Relaxed crystal structures

Ca3SbN (Pm-3m), relaxed in r2SCAN:
{"group": "Pm-3m", "cell": {"a": 4.844}, "sites": [["Ca", "3c", 0, 0.5, 0.5], ["Sb", "1a", 0, 0, 0], ["N", "1b", 0.5, 0.5, 0.5]]}

Mg3SbN (Pm-3m), relaxed in r2SCANh:
{"group": "Pm-3m", "cell": {"a": 4.335}, "sites": [["Mg", "3c", 0, 0.5, 0.5], ["Sb", "1a", 0, 0, 0], ["N", "1b", 0.5, 0.5, 0.5]]}

Sr3AsN (Pm-3m), relaxed in r2SCAN:
{"group": "Pm-3m", "cell": {"a": 5.086}, "sites": [["Sr", "3c", 0, 0.5, 0.5], ["As", "1a", 0, 0, 0], ["N", "1b", 0.5, 0.5, 0.5]]}

Mg3InN (Pm-3m), relaxed in r2SCAN:
{"group": "Pm-3m", "cell": {"a": 4.355}, "sites": [["Mg", "3c", 0, 0.5, 0.5], ["In", "1a", 0, 0, 0], ["N", "1b", 0.5, 0.5, 0.5]]}

Mg3GaN (Pm-3m), relaxed in r2SCAN:
{"group": "Pm-3m", "cell": {"a": 4.254}, "sites": [["Mg", "3c", 0, 0.5, 0.5], ["Ga", "1a", 0, 0, 0], ["N", "1b", 0.5, 0.5, 0.5]]}
